Relaxed surfaces of CdBe6H12 (R-3)

Miller indices refer to the conventional cell with roughly a = 10.5 Å, c = 5.9 Å. A slab's termination, or an adsorbate's site, needn't be the most stable one. Unless it was free, the lattice is the bulk crystal's, which may come from another functional.

A (10-11) slab (18 Be, 3 Cd and 36 H atoms), relaxed in r2SCAN+rVV10 with the first 22 atoms held:
57
Lattice="6.346 0 0 -2.2737 5.9247 0 0 0 28.8987" pbc="T T F"
H 1.71 0.303 11.878
Cd 2.274 3.308 12.105
H 5.112 0.388 12.332
Be -0.613 5.784 13.235
H -0.33 4.392 13.309
H -0.356 2.284 13.391
Be 5.678 0.91 13.529
H 2.754 0.675 13.672
H 0.489 0.182 13.962
Be -0.726 3.381 14.236
H 4.218 3.45 14.472
H 4.877 0.549 14.654
Be 3.475 0.618 14.89
H 2.26 3.817 15.164
H -0.005 3.324 15.453
Be 3.416 3.089 15.597
H 3.105 1.715 15.735
H 0.805 5.532 15.817
Be 1.089 4.14 15.891
H 3.983 3.611 16.793
Cd 0.475 0.691 17.021
H 1.039 3.696 17.248
Cd 0.303 0.276 6.778
H 2.536 3.156 7.565
H 3.681 1.267 8.409
H 1.449 5.013 8.49
Be 3.479 2.666 8.585
H 4.737 3.347 8.627
Be 1.696 3.626 8.698
H 0.535 2.826 8.916
Be 3.356 0.211 9.313
H 1.952 0.332 9.564
Be -0.647 3.121 9.682
H 2.676 3.164 9.685
H 4.001 5.71 10.331
H 4.024 0.172 10.558
H 5.492 2.044 10.613
H -0.574 4.18 10.656
Be -0.949 5.566 10.654
Be 5.311 0.659 10.942
Be 3.787 3.339 18.18
H 3.61 1.953 18.503
H -1.264 3.816 18.548
Be 1.423 4.359 18.478
H 1.054 5.748 18.463
H 2.821 4.207 18.797
H 0.108 0.922 19.429
Be 3.416 0.879 19.439
H 0.789 3.7 19.587
Be -0.622 3.808 19.805
H 2.254 1.176 20.238
Be 1.063 0.416 20.416
H 4.401 0.64 20.468
Be 5.627 1.373 20.529
H -1.029 4.939 20.594
H -0.972 2.762 20.717
H 0.22 0.88 21.549

A (3-1-21) slab (24 Be, 4 Cd and 48 H atoms), relaxed in r2SCAN+rVV10 with the first 32 atoms held:
76
Lattice="6.346 0 0 -0.4751 9.8548 0 0 0 25.9884" pbc="T T F"
H 4.402 6.608 10.683
Be 2.887 3.968 10.775
H 5.515 8.742 10.913
Cd 2.274 0.416 11.517
H 0.013 6.635 11.467
H 2.278 7.207 11.471
Be 5.203 7.482 11.479
Be 5.215 3.204 11.555
H 1.794 3.479 11.562
H 4.059 4.05 11.567
H 4.903 1.944 12.121
H 6.017 4.078 12.35
Be 1.185 6.718 12.258
Be 1.073 4.135 12.589
H 4.636 7.627 12.776
H 1.469 5.474 12.888
H 4.877 0.077 13.1
H 1.235 7.779 13.212
Be 5.273 1.415 13.4
H 0.329 1.473 13.638
Be 4.686 8.687 13.731
H 1.443 3.607 13.868
H 2.287 1.5 14.422
H 4.552 2.072 14.427
Be 1.131 2.346 14.434
Cd 4.072 5.135 14.472
Be 0.668 7.924 14.51
H 3.593 8.199 14.517
H 5.858 8.77 14.522
H 0.356 6.664 15.076
Be 3.459 1.583 15.213
H 1.469 8.798 15.305
H 1.27 0.399 7.365
H 2.329 2.525 7.504
H 1.955 8.253 7.523
Be 1.304 1.637 8.061
H 0.026 2.27 8.12
Cd 5.736 5.366 8.125
Be 0.957 9.098 8.194
H -0.299 8.481 8.519
H 4.249 1.697 8.665
Be 3.012 2.377 8.804
Be 2.689 8.267 8.81
H 3.925 8.976 8.891
Be 5.548 1.892 9.248
H 2.692 6.917 9.171
H 1.962 1.546 9.356
H 3.071 3.607 9.426
H 1.699 9.113 9.447
Be 5.211 9.105 9.529
H 5.997 0.634 9.78
H 5.746 2.93 10.232
H 2.459 5.248 10.368
Be 2.998 6.519 10.499
Be 2.873 8.887 15.49
H 3.887 0.303 15.62
H 0.6 2.62 15.757
H 0.349 4.916 16.209
Be 0.66 6.3 16.459
H 4.172 6.293 16.542
H 3.275 1.944 16.563
H 4.384 4.005 16.633
Be 0.798 3.659 16.74
H 3.179 8.488 16.817
H 1.945 6.429 17.097
Be 3.334 3.173 17.184
Be 3.182 7.138 17.178
H 2.097 3.854 17.323
H -0.176 6.925 17.47
Be 4.914 6.308 17.795
Cd 0.61 0.184 17.864
H -0.026 3.281 17.868
Be 5.042 3.914 17.927
H 4.017 3.026 18.484
H 3.916 7.153 18.466
H 5.076 5.152 18.623

A (01-12) slab (24 Be, 4 Cd and 48 H atoms), relaxed in r2SCAN+rVV10 with the first 32 atoms held:
76
Lattice="6.346 0 0 0 10.4596 0 0 0 25.1561" pbc="T T F"
H 1.944 1.237 10.424
H 4.877 3.708 10.633
Be 3.405 9.012 10.785
H 6.333 1.887 10.863
Be 5.733 7.946 11.019
H 0.48 8.872 11.022
Cd 2.274 5.23 11.186
H 4.068 1.587 11.35
Be 5.161 2.513 11.353
H 4.561 8.573 11.509
Be 1.143 1.448 11.586
H 6.016 6.752 11.739
H 2.603 9.222 11.948
Be 1.201 9.394 12.123
H 0.831 0.299 12.354
H 1.71 2.47 12.398
H 5.112 2.759 12.758
H 5.99 4.931 12.802
Be 5.62 6.295 13.033
H 4.218 6.467 13.208
H 0.805 8.938 13.417
Be 5.678 3.782 13.57
H 2.26 7.116 13.647
Be 1.66 2.716 13.803
H 2.754 3.642 13.806
Cd 4.547 0 13.97
H 6.341 6.817 14.134
Be 1.089 7.743 14.137
H 0.489 3.343 14.293
Be 3.416 6.678 14.371
H 1.944 1.522 14.523
H 4.877 3.992 14.732
H 1.383 4.993 7.302
H 2.295 2.887 7.41
H 2.099 7.331 7.41
H 6.125 6.684 7.676
Be 1.151 6.301 7.851
Cd 0.174 10.399 8.026
Be 1.447 3.836 8.167
H 4.405 3.775 8.245
Be 3.248 2.968 8.533
H 3.957 6.486 8.472
H 0.204 3.326 8.703
Be 2.744 7.192 8.762
Be 5.332 6.541 8.88
H 3.632 1.663 8.963
H 1.649 6.319 9.21
H 2.355 3.804 9.321
Be 5.388 3.992 9.285
H 5.685 5.358 9.584
H 5.647 7.707 9.625
H 2.787 8.285 9.673
H 3.755 10.2 10.051
Be 3.343 1.091 10.252
Be 3.479 4.138 14.905
H 3.066 5.489 15.105
H 4.034 7.404 15.483
H 1.174 7.982 15.531
H 1.136 10.332 15.572
H 4.466 1.426 15.836
Be 1.433 1.238 15.871
H 5.173 9.37 15.946
H 3.189 3.567 16.193
Be 1.489 9.148 16.276
Be 4.077 8.497 16.394
H 0.271 1.904 16.453
Be 3.573 2.262 16.623
H 2.864 9.204 16.685
H 2.416 1.454 16.911
Be 5.374 1.394 16.989
Cd 0.301 5.29 17.13
Be 5.67 9.388 17.305
H 0.697 9.005 17.48
H 4.526 2.343 17.746
H 4.722 8.359 17.746
H 5.438 0.236 17.854

A (11-23) slab (36 Be, 6 Cd and 72 H atoms), relaxed in r2SCAN+rVV10 with the first 47 atoms held:
114
Lattice="6.346 0 0 -2.2737 15.9345 0 0 0 26.7674" pbc="T T F"
Be 5.161 1.959 11.246
Be 1.143 0.869 11.29
H 3.716 9.722 11.267
Be -1.073 14.235 11.379
Cd 2.274 4.663 11.556
Be 3.346 11.025 11.733
Be 3.405 8.457 11.823
H -1.443 15.539 11.845
Be -0.613 7.367 11.867
H 1.944 11.164 11.936
H 0.48 8.278 12.031
H 1.71 1.734 12.267
H -0.33 6.065 12.367
H 4.561 7.898 12.458
H -0.013 11.726 12.481
H -1.469 13.56 12.573
H 5.112 1.956 12.673
H 4.068 11.347 12.909
H 2.603 8.461 13.004
H -0.356 4.086 13.095
Be 1.143 11.168 13.117
Be -1.185 12.258 13.073
Be 1.201 8.599 13.207
Cd 2.274 14.962 13.384
Be -0.726 5.389 13.561
Be 1.66 1.731 13.694
Be 5.678 2.821 13.65
H 0.831 9.903 13.672
H 4.218 5.528 13.763
H 2.754 2.642 13.859
H 1.71 12.033 14.095
H 1.944 0.429 14.194
H 0.489 2.262 14.286
H 2.26 6.09 14.309
H 0.805 7.924 14.401
H -1.235 12.254 14.5
H -0.005 5.711 14.736
H 4.877 2.825 14.832
Be 3.416 5.532 14.945
Be 1.089 6.622 14.901
H -0.356 14.384 14.923
Be 3.475 2.963 15.034
Cd 4.547 9.326 15.211
Be -0.726 15.688 15.388
H 3.105 4.267 15.5
Be 1.66 12.03 15.522
Be -0.668 13.119 15.478
H 2.428 3.06 7.363
Cd -2.017 15.889 7.491
H 1.467 5.167 7.61
H 2.163 7.437 8.201
H 4.581 3.668 8.281
Be 1.599 3.884 8.269
H -0.154 6.76 8.322
Be 1.217 6.336 8.415
Be 3.372 2.918 8.487
H 3.62 1.533 8.744
H 0.392 3.237 8.717
H 4.014 6.379 9.07
Be 5.551 3.779 9.345
Cd 0.156 10.402 9.349
H 2.253 13.315 9.28
H 2.53 3.68 9.391
Be 5.394 6.375 9.469
Be 2.801 7.021 9.492
H 1.713 6.067 9.748
H 1.604 15.458 9.658
H -0.584 5.075 9.904
Be 3.335 0.814 9.956
H 1.915 0.807 10.092
H -1.867 13.9 10.191
Be 3.272 13.132 10.336
Be 1.518 14.17 10.276
H -0.664 7.362 10.448
H 3.615 11.762 10.53
H 5.138 3.23 10.602
H 2.806 7.887 10.619
H -0.106 1.229 10.684
H 0.237 13.85 10.851
H 3.908 1.308 11.139
H 2.472 13.812 11.321
H 4.341 0.188 15.436
H 2.923 12.662 15.623
H 0.232 0.134 15.908
H 0.583 12.763 16.081
H 3.202 2.23 16.238
H 4.015 6.101 16.151
H 1.678 10.756 16.161
H 1.138 6.628 16.319
Be 3.544 0.859 16.429
Be 3.02 15.752 16.478
H 2.339 0.087 16.58
H -1.44 13.198 16.678
Be 3.485 13.176 16.802
H 1.051 8.914 16.868
H 5.108 7.923 17.019
H 2.92 14.459 17.083
Be 4.02 6.97 17.275
Be 1.427 7.615 17.298
Cd 0.31 3.605 17.405
Be 1.286 10.208 17.425
H 4.333 10.33 17.367
H 4.565 0.672 17.479
H 2.807 7.611 17.695
H 3.192 12.455 18.015
H 0.119 10.76 18.081
Be 3.473 11.075 18.268
H 0.629 7.226 18.445
Be -0.741 7.657 18.351
Be -1.099 10.117 18.5
H 2.28 10.298 18.467
H 4.657 6.558 18.569
H -0.985 8.829 19.153
H 4.411 10.941 19.398

A (40-41) slab (30 Be, 5 Cd and 60 H atoms), relaxed in r2SCAN+rVV10 with the first 34 atoms held:
95
Lattice="9.8662 0 0 4.322 8.8692 0 0 0 24.7865" pbc="T T F"
Be 8.452 2.319 10.653
H 1.706 0.713 10.809
H 7.394 1.368 10.782
H 9.708 1.696 10.895
H 1.85 3.029 11.084
H 10.71 8.154 11.128
H 6.016 5.986 11.261
Cd 4.933 3.084 11.414
H 3.85 0.182 11.567
H 8.016 3.139 11.744
H 3.478 6.882 11.699
H 10.025 4.472 11.933
H 2.472 4.799 12.046
H 8.161 5.454 12.019
Be 11.281 3.848 12.175
Be 8.707 4.186 12.402
Be 6.917 6.031 12.374
Be 10.72 7.958 12.538
Be 12.51 6.113 12.566
Be 8.146 8.296 12.765
H 11.266 6.69 12.92
H 7.089 7.345 12.894
H 9.402 7.672 13.007
H 7.089 0.136 13.196
H 6.083 5.262 13.24
H 11.255 3.093 13.373
Cd 0.306 0.191 13.526
H 3.545 6.158 13.679
H 8.717 3.99 13.811
H 3.389 0.246 13.856
H 5.397 1.579 14.045
H 3.533 2.561 14.131
H 7.711 1.907 14.158
Be 6.653 0.955 14.287
Cd 4.29 8.777 6.982
H 2.76 1.833 7.514
H 4.957 1.137 7.625
H 4.563 5.452 7.574
H 7.208 1.892 7.658
H 6.667 4.173 7.907
H 2.572 4.215 8.15
Be 6.13 1.267 8.412
Be 3.793 1.353 8.432
Be 2.469 2.84 8.537
Be 5.662 5.039 8.468
Be 7.091 2.998 8.614
Be 3.646 5.05 8.657
H 6.416 6.137 8.915
H 11.05 2.443 9.045
Cd 9.65 5.993 8.953
H 6.453 0.045 9.054
H 3.553 0.185 9.165
H 5.961 2.403 9.295
H 3.605 2.47 9.359
H 8.28 3.118 9.431
H 2.966 6.08 9.396
H 4.741 4.515 9.472
H 4.828 7.516 9.937
H 12.77 8.31 9.885
Be 6.019 6.784 10.122
H 7.161 7.556 10.235
Be 7.233 0.054 10.27
Be 3.516 7.085 10.283
Be 1.162 1.998 10.421
Be 2.93 0.064 10.455
Be 4.076 1.277 14.517
Be 2.308 3.213 14.482
Be 7.871 3.223 14.671
H 2.404 4.59 14.7
Be 6.047 5.064 14.659
Be 3.542 5.365 14.819
H 4.735 4.639 15.021
H 6.663 3.842 15.067
H 6.829 0.154 15.507
H 6.601 6.084 15.528
H 4.819 7.636 15.48
H 1.642 0.814 15.585
H 9.144 0.871 15.65
H 1.682 3.098 15.772
H 4.061 0.84 15.895
H 8.664 3.232 15.878
Cd 9.78 6.164 15.929
H 3.133 6.021 16.017
Be 8.012 0.281 16.332
Be 5.918 7.098 16.285
Be 2.777 0.447 16.409
Be 1.45 1.931 16.509
Be 8.976 2.011 16.525
Be 3.9 7.103 16.48
H 6.985 7.941 16.8
H 12.765 7.977 17.043
H 7.889 1.397 17.278
H 10.148 2.137 17.315
H 2.488 1.461 17.428
H 5.003 6.674 17.365

A (01-12) slab (36 Be, 6 Cd and 72 H atoms), relaxed in r2SCAN+rVV10 with the first 42 atoms held:
114
Lattice="6.346 0 0 0 10.4596 0 0 0 30.7245" pbc="T T F"
H 0.831 0.299 12.354
H 1.71 2.47 12.398
H 5.112 2.759 12.758
H 5.99 4.931 12.802
Be 5.62 6.295 13.033
H 4.218 6.467 13.208
H 0.805 8.938 13.417
Be 5.678 3.782 13.57
H 2.26 7.116 13.647
Be 1.66 2.716 13.803
H 2.754 3.642 13.806
Cd 4.547 0 13.97
H 6.341 6.817 14.134
Be 1.089 7.743 14.137
H 0.489 3.343 14.293
Be 3.416 6.678 14.371
H 1.944 1.522 14.523
H 4.877 3.992 14.732
Be 3.475 4.164 14.908
H 3.105 5.529 15.138
H 3.983 7.7 15.182
H 1.039 7.989 15.543
H 1.918 10.16 15.586
Be 1.548 1.066 15.817
H 0.146 1.237 15.992
H 3.079 3.708 16.201
H 4.534 1.887 16.431
Be 1.606 9.012 16.354
Be 3.934 7.946 16.588
H 5.027 8.872 16.591
Cd 0.475 5.23 16.754
H 2.269 1.587 16.918
Be 3.362 2.513 16.921
H 2.762 8.573 17.077
Be 5.69 1.448 17.155
H 4.218 6.752 17.307
H 0.804 9.222 17.517
Be 5.749 9.394 17.692
H 5.379 0.299 17.923
H 6.257 2.47 17.966
H 3.313 2.759 18.327
H 4.191 4.931 18.37
H 2.174 7.242 7.233
H 1.421 4.97 7.328
H 2.364 2.889 7.441
H 6.24 6.746 7.657
Be 1.24 6.291 7.839
Cd 0.06 10.389 8.024
H 4.519 3.685 8.177
Be 1.544 3.846 8.21
H 4.069 6.573 8.354
Be 3.328 2.964 8.549
Be 2.843 7.279 8.549
H 0.324 3.292 8.723
Be 5.415 6.59 8.828
H 3.622 1.635 8.991
H 2.847 8.586 9.105
Be 5.495 3.983 9.198
H 1.821 6.429 9.17
H 2.485 3.852 9.339
H 5.724 5.366 9.49
H 5.767 7.697 9.651
Be 3.289 1.13 10.293
H 3.762 10.234 10.287
H 1.878 1.226 10.416
H 5.051 3.676 10.528
Be 3.142 8.956 10.471
H 6.246 1.746 10.903
Be 5.413 7.923 11.012
H 4.002 8.058 11.193
Be 5.154 2.519 11.349
H 1.986 8.842 11.309
H 6.027 9.174 11.308
H 3.946 1.764 11.372
Cd 2.386 5.286 11.481
Be 1.11 1.444 11.594
H 5.961 6.835 11.758
Be 0.883 9.368 12.051
Be 4.139 6.322 18.674
H 5.407 8.854 18.967
Be 3.912 3.786 19.131
Cd 2.636 10.403 19.243
Be 6.214 2.71 19.375
H 1.077 3.466 19.353
H 5.342 6.516 19.416
H 3.036 6.847 19.415
H 1.02 7.631 19.532
Be 5.955 7.766 19.713
H 5.123 3.484 19.822
H 6.318 1.554 20.196
H 3.144 4.004 20.309
Be 1.881 6.733 20.254
Be 1.733 4.1 20.431
H 1.26 5.455 20.438
H 5.601 7.992 21.073
H 5.644 10.324 21.235
H 2.538 1.378 21.385
Be 5.874 1.247 21.526
H 2.175 7.103 21.62
H 3.201 9.261 21.555
H 1.401 3.595 21.733
Be 5.954 9.099 21.897
H 4.699 1.938 22.001
Be 1.694 2.266 22.176
Be 2.18 8.41 22.175
H 0.954 9.117 22.37
Be 3.478 1.384 22.514
H 0.504 1.545 22.547
Cd 4.962 5.301 22.7
Be 3.783 9.398 22.885
H 5.129 8.943 23.067
H 2.659 2.341 23.283
H 3.601 0.26 23.396
H 2.849 8.447 23.492

A (40-41) slab (48 Be, 8 Cd and 96 H atoms), relaxed in r2SCAN+rVV10 with the first 55 atoms held:
152
Lattice="9.8662 0 0 4.322 8.8692 0 0 0 31.1223" pbc="T T F"
Be 10.72 7.958 12.538
Be 12.51 6.113 12.566
Be 8.146 8.296 12.765
H 11.266 6.69 12.92
H 7.089 7.345 12.894
H 9.402 7.672 13.007
H 7.089 0.136 13.196
H 6.083 5.262 13.24
H 11.255 3.093 13.373
Cd 0.306 0.191 13.526
H 3.545 6.158 13.679
H 8.717 3.99 13.811
H 3.389 0.246 13.856
H 5.397 1.579 14.045
H 3.533 2.561 14.131
H 7.711 1.907 14.158
Be 6.653 0.955 14.287
Be 4.079 1.293 14.514
Be 2.289 3.138 14.486
Be 6.093 5.065 14.65
Be 7.883 3.22 14.678
Be 3.519 5.403 14.877
H 6.639 3.797 15.032
H 2.461 4.452 15.006
H 4.775 4.78 15.119
H 6.783 6.112 15.308
H 1.455 2.369 15.352
H 6.627 0.2 15.485
Cd 9.866 6.168 15.638
H 8.783 3.266 15.791
H 4.089 1.097 15.923
H 3.083 6.223 15.968
H 5.091 7.555 16.156
H 13.094 8.538 16.243
H 7.405 7.883 16.27
Be 6.348 6.932 16.399
Be 7.528 0.246 16.598
Be 3.773 7.27 16.626
Be 3.255 0.327 16.79
Be 1.465 2.173 16.762
Be 8.757 2.51 16.989
H 2.011 0.904 17.144
H 7.7 1.559 17.118
H 10.013 1.887 17.231
H 2.156 3.22 17.419
H 11.016 8.345 17.464
H 6.322 6.177 17.596
Cd 5.239 3.275 17.75
H 4.156 0.373 17.903
H 3.784 7.073 18.035
H 8.322 3.33 18.08
H 10.33 4.663 18.268
H 2.777 4.99 18.382
H 8.466 5.645 18.355
Be 11.586 4.039 18.511
Cd 4.356 8.813 7.011
H 2.823 1.76 7.533
H 5.027 1.118 7.631
H 4.7 5.489 7.6
H 7.26 1.879 7.696
H 6.704 4.134 7.886
H 2.788 4.163 7.98
Be 6.182 1.248 8.44
Be 3.863 1.294 8.448
Be 2.609 2.845 8.491
Be 5.756 5.011 8.5
Be 7.101 2.987 8.636
Be 3.757 5.013 8.62
Cd 9.722 5.972 8.888
H 11.167 2.705 9.021
H 6.545 6.05 9.014
H 6.5 0.023 9.056
H 3.7 0.093 9.162
H 3.684 2.423 9.367
H 6.01 2.362 9.35
H 2.993 5.975 9.356
H 8.253 3.19 9.451
H 4.814 4.458 9.462
H 12.767 8.195 9.799
H 4.859 7.425 9.911
Be 6.045 6.703 10.177
Be 3.535 6.999 10.211
Be 1.261 2.099 10.321
H 7.162 7.519 10.327
Be 11.606 8.861 10.257
Be 2.976 0.044 10.398
H 1.745 0.751 10.439
H 9.774 1.809 10.592
Be 8.468 2.347 10.608
H 7.635 1.221 10.867
H 10.715 8.137 11.116
H 1.941 2.93 11.231
H 5.948 5.889 11.323
H 3.799 0.264 11.569
H 3.443 6.799 11.616
Cd 5.018 3.05 11.729
H 8.1 3.064 11.78
H 10.045 4.451 11.895
H 8.137 5.412 11.977
H 2.474 4.799 12.057
Be 11.3 3.845 12.189
Be 8.732 4.171 12.395
Be 6.911 6.021 12.375
Be 9.009 4.379 18.747
Be 7.226 6.239 18.714
Be 12.824 6.313 18.902
Be 11.006 8.166 18.881
Be 8.436 8.496 19.088
H 7.391 7.549 19.222
H 11.599 6.924 19.299
H 9.692 7.889 19.38
H 7.321 0.401 19.499
Cd 0.527 0.422 19.552
H 1.744 3.208 19.71
H 6.435 5.545 19.672
H 3.929 6.448 19.947
H 3.601 0.536 20.047
H 9.013 4.205 20.168
H 7.772 2.257 20.418
Be 6.947 1.123 20.667
H 5.637 1.651 20.666
H 3.801 2.719 20.827
Be 4.284 1.371 20.949
Be 2.573 3.429 20.875
H 2.716 4.823 20.944
Be 8.125 3.485 21.031
Be 6.337 5.35 21.078
Be 3.828 5.644 21.099
H 5.013 4.929 21.388
H 6.972 4.157 21.505
H 7.161 0.287 21.829
H 5.055 7.894 21.828
H 1.871 1.06 21.92
H 9.403 1.112 21.935
H 6.879 6.386 21.918
H 1.851 3.388 22.113
H 8.928 3.452 22.217
H 4.253 0.774 22.254
H 3.314 6.31 22.25
Cd 10.017 6.384 22.304
Be 8.309 0.494 22.65
Be 6.113 7.338 22.665
Be 2.948 0.641 22.794
Be 1.694 2.192 22.834
Be 9.237 2.23 22.84
Be 4.112 7.334 22.784
H 7.079 8.193 23.308
H 13.032 8.215 23.4
H 8.148 1.61 23.582
H 10.393 2.357 23.649
H 2.742 1.734 23.746
H 5.169 6.845 23.679

A (3-1-21) slab (36 Be, 6 Cd and 72 H atoms), relaxed in r2SCAN+rVV10 with the first 40 atoms held:
114
Lattice="6.346 0 0 -0.4751 9.8548 0 0 0 31.8986" pbc="T T F"
H 1.469 5.474 12.888
H 4.877 0.077 13.1
H 1.235 7.779 13.212
Be 5.273 1.415 13.4
H 0.329 1.473 13.638
Be 4.686 8.687 13.731
H 1.443 3.607 13.868
H 2.287 1.5 14.422
H 4.552 2.072 14.427
Be 1.131 2.346 14.434
Cd 4.072 5.135 14.472
Be 0.668 7.924 14.51
H 3.593 8.199 14.517
H 5.858 8.77 14.522
H 0.356 6.664 15.076
Be 3.459 1.583 15.213
H 1.469 8.798 15.305
Be 2.871 8.855 15.544
H 0.564 2.491 15.731
H 3.743 0.339 15.843
H 0.33 4.796 16.055
H 3.508 2.644 16.167
Be 0.726 6.135 16.355
H 2.128 6.192 16.594
Be 0.613 3.552 16.686
H 3.241 8.326 16.823
Cd 0 0 17.427
H 4.086 6.22 17.377
H 0.005 6.791 17.382
Be 2.93 7.066 17.389
Be 2.941 2.789 17.465
H 5.866 3.063 17.472
H 1.785 3.635 17.477
H 2.63 1.529 18.031
Be 5.257 6.303 18.168
H 3.743 3.662 18.26
Be 5.145 3.72 18.499
H 2.363 7.211 18.686
H 5.541 5.059 18.798
H 2.128 9.516 19.01
H 1.389 0.284 7.474
H 2.301 2.461 7.532
H 2.09 8.145 7.575
Be 1.305 1.555 8.109
H -0.019 2.093 8.053
Cd 5.964 5.315 8.26
Be 1.216 9.046 8.341
H 4.259 8.804 8.401
H 4.185 1.67 8.743
Be 2.996 8.217 8.732
Be 2.963 2.396 8.844
H 0.068 8.364 8.855
Be 5.53 1.78 9.221
H 3.039 6.907 9.235
H 1.91 1.58 9.434
H 3.012 3.677 9.382
Be 5.266 9.02 9.406
H 2.166 9.158 9.447
H 5.947 0.531 9.779
H 5.829 2.805 10.178
H 2.388 5.315 10.464
Be 3.093 6.518 10.6
H 4.948 8.568 10.72
Be 2.916 4.04 10.753
H 4.433 6.288 10.998
H 0.16 6.817 11.321
H 4.155 3.998 11.422
Be 5.276 3.12 11.461
H 2.395 7.31 11.548
Be 5.199 7.387 11.471
H 1.944 3.39 11.582
Cd 2.172 0.358 11.803
H 4.897 1.932 12.125
H 6.122 4.031 12.166
Be 1.257 6.746 12.241
Be 1.146 4.106 12.547
H 4.771 7.614 12.805
H 5.173 7.376 19.094
Be 2.926 1.029 19.351
H 4.297 1.104 19.732
Be 2.341 8.244 19.658
H 5.522 3.203 19.774
Cd 1.901 4.778 20.096
H 2.129 1.745 20.317
Be 5.143 2.015 20.438
Be 4.744 7.603 20.427
H 1.203 7.68 20.351
H 6.263 1.137 20.477
H 3.437 8.173 20.577
H 5.511 8.701 20.9
Be 1.156 1.096 21.145
H 4.996 6.422 21.178
Be 0.505 8.472 21.298
H 1.209 9.675 21.435
H 4.589 2.33 21.721
H 4.471 4.604 22.12
H 1.06 1.458 22.516
H 2.162 3.555 22.464
H 1.431 5.832 22.451
Be 4.678 5.97 22.492
Be 4.888 3.355 22.677
H 0.558 8.083 22.663
H 3.529 6.626 23.044
Be 1.109 2.739 23.054
H -0.113 3.465 23.155
Be 0.601 6.773 23.166
H 5.685 6.186 23.497
Be 2.382 5.944 23.558
Cd 3.98 9.675 23.638
H 4.091 3.042 23.846
Be 2.767 3.58 23.789
H 1.507 6.845 24.323
H 1.772 2.674 24.367
H 2.683 4.851 24.424
